Relaxed surfaces of NiCuBe2 (Fm-3m)

Miller indices refer to the conventional cell with roughly a = 5.3 Å. A slab's termination, or an adsorbate's site, needn't be the most stable one. Unless it was free, the lattice is the bulk crystal's, which may come from another functional.

A (110) slab (14 Be, 7 Cu and 7 Ni atoms), relaxed in r2SCAN:
28
Lattice="3.7229 0 0 0 5.2649 0 0 0 25.3086" pbc="T T F"
Be 1.861 1.248 7.066
Cu 0 2.632 7.101
Be 1.861 4.017 7.066
Ni 0 0 7.186
Be 0 1.314 8.932
Ni 1.861 2.632 8.911
Be 0 3.951 8.932
Cu 1.861 0 8.983
Ni 0 0 10.797
Be 1.861 1.334 10.799
Cu 0 2.632 10.77
Be 1.861 3.931 10.799
Cu 1.861 0 12.654
Be 0 1.336 12.654
Ni 1.861 2.632 12.654
Be 0 3.929 12.654
Ni 0 0 14.511
Be 1.861 1.334 14.509
Cu 0 2.632 14.539
Be 1.861 3.931 14.509
Cu 1.861 0 16.326
Be 0 1.314 16.376
Ni 1.861 2.632 16.397
Be 0 3.951 16.376
Ni 0 0 18.123
Be 1.861 1.248 18.242
Cu 0 2.632 18.208
Be 1.861 4.017 18.242

A (111) slab (20 Be, 10 Cu and 10 Ni atoms), relaxed in r2SCAN:
40
Lattice="3.7229 0 0 0 6.4482 0 0 0 29.3385" pbc="T T F"
Cu 0 2.134 7.291
Be 1.861 0.931 7.872
Be 0 4.369 7.917
Ni 1.861 3.171 8.572
Ni 0 0.047 8.706
Be 1.861 5.34 9.014
Be 0 2.19 9.438
Cu 0 4.353 10.116
Cu 1.861 1.04 10.151
Be 1.861 3.215 10.823
Be 0 0.027 10.926
Ni 0 2.163 11.633
Ni 1.861 5.371 11.574
Be 1.861 1.068 12.414
Be 0 4.315 12.403
Cu 1.861 3.231 13.116
Cu 0 0.001 13.151
Be 0 2.153 13.924
Be 1.861 5.372 13.903
Ni 1.861 1.075 14.669
Ni 0 4.299 14.669
Be 1.861 3.226 15.436
Be 0 6.445 15.414
Cu 0 2.149 16.187
Cu 1.861 5.366 16.223
Be 1.861 1.081 16.925
Be 0 4.283 16.935
Ni 0 6.434 17.706
Ni 1.861 3.227 17.765
Be 0 2.123 18.412
Be 1.861 5.383 18.516
Cu 1.861 1.109 19.188
Cu 0 4.245 19.223
Be 0 6.408 19.901
Be 1.861 3.258 20.325
Ni 0 2.102 20.633
Ni 1.861 5.427 20.767
Be 0 4.229 21.422
Be 1.861 1.219 21.467
Cu 0 0.016 22.048

A (100) slab (12 Be, 6 Cu and 6 Ni atoms), relaxed in r2SCAN with the first 8 atoms held:
24
Lattice="3.7229 0 0 0 3.7229 0 0 0 28.6185" pbc="T T F"
Be 1.861 0 12.335
Be 0 1.861 12.335
Cu 0 0 13.651
Ni 1.861 1.861 13.651
Be 1.861 0 14.967
Be 0 1.861 14.967
Ni 0 0 16.284
Cu 1.861 1.861 16.284
Be 1.861 0 7.215
Be 0 1.861 7.215
Ni 1.861 1.861 8.29
Cu 0 0 8.386
Be 1.861 0 9.702
Be 0 1.861 9.702
Ni 0 0 11.023
Cu 1.861 1.861 11.004
Be 1.861 0 17.601
Be 0 1.861 17.601
Cu 0 0 18.915
Ni 1.861 1.861 18.895
Be 1.861 0 20.291
Be 0 1.861 20.291
Ni 0 0 21.492
Cu 1.861 1.861 21.582

A (331) slab (36 Be, 18 Cu and 18 Ni atoms), relaxed in r2SCAN:
72
Lattice="7.4457 0 0 1.8614 8.1138 0 0 0 25.0107" pbc="T T F"
Cu 3.714 2.451 7.279
Be 1.793 1.208 7.513
Be 5.636 1.201 7.517
Ni 3.713 0.016 7.785
Ni 1.86 8.012 7.9
Be 3.739 6.867 7.985
Be 7.421 6.895 7.957
Cu 1.839 5.536 8.29
Cu 5.6 5.574 8.288
Be 7.442 4.199 8.566
Be 3.721 4.329 8.578
Be 7.44 1.842 8.895
Ni 1.896 3.016 8.904
Ni 5.544 3.029 8.884
Be 3.729 1.674 9.267
Cu 1.819 0.45 9.562
Cu 5.625 0.44 9.571
Be 5.579 7.265 9.779
Be 1.864 7.198 9.861
Ni 3.724 5.986 10.105
Ni 7.443 5.97 10.069
Be 1.85 4.705 10.391
Be 5.594 4.699 10.381
Cu 7.448 3.386 10.672
Cu 3.719 3.45 10.71
Be 1.884 2.158 11.021
Be 5.559 2.176 10.986
Ni 3.726 0.847 11.305
Ni 7.442 0.884 11.276
Be 3.711 7.686 11.622
Be 7.455 7.652 11.639
Cu 1.86 6.388 11.931
Cu 5.583 6.404 11.887
Be 3.729 5.128 12.215
Be 7.439 5.116 12.181
Ni 1.857 3.844 12.509
Ni 5.588 3.843 12.502
Be 3.716 2.558 12.796
Be 7.453 2.57 12.83
Cu 1.863 1.283 13.124
Cu 5.586 1.299 13.08
Be 3.734 0.001 13.388
Be 7.436 0.034 13.372
Ni 3.72 6.84 13.706
Ni 7.449 6.803 13.734
Be 1.887 5.511 14.025
Be 5.561 5.529 13.989
Cu 3.726 4.236 14.301
Cu 7.444 4.301 14.338
Be 1.851 2.987 14.63
Be 5.596 2.981 14.619
Ni 3.722 1.7 14.906
Ni 7.449 1.717 14.942
Be 5.582 0.489 15.15
Be 1.867 0.422 15.232
Cu 1.821 7.247 15.44
Cu 5.626 7.237 15.448
Be 3.716 6.013 15.744
Ni 1.902 4.658 16.127
Ni 5.55 4.671 16.107
Be 7.451 5.845 16.116
Be 3.724 3.358 16.433
Be 7.45 3.488 16.445
Cu 1.846 2.113 16.723
Cu 5.607 2.151 16.72
Be 3.707 0.82 17.025
Be 7.471 0.791 17.053
Ni 7.447 7.788 17.11
Ni 3.733 7.67 17.225
Be 1.81 6.486 17.493
Be 5.653 6.479 17.498
Cu 3.732 5.236 17.732
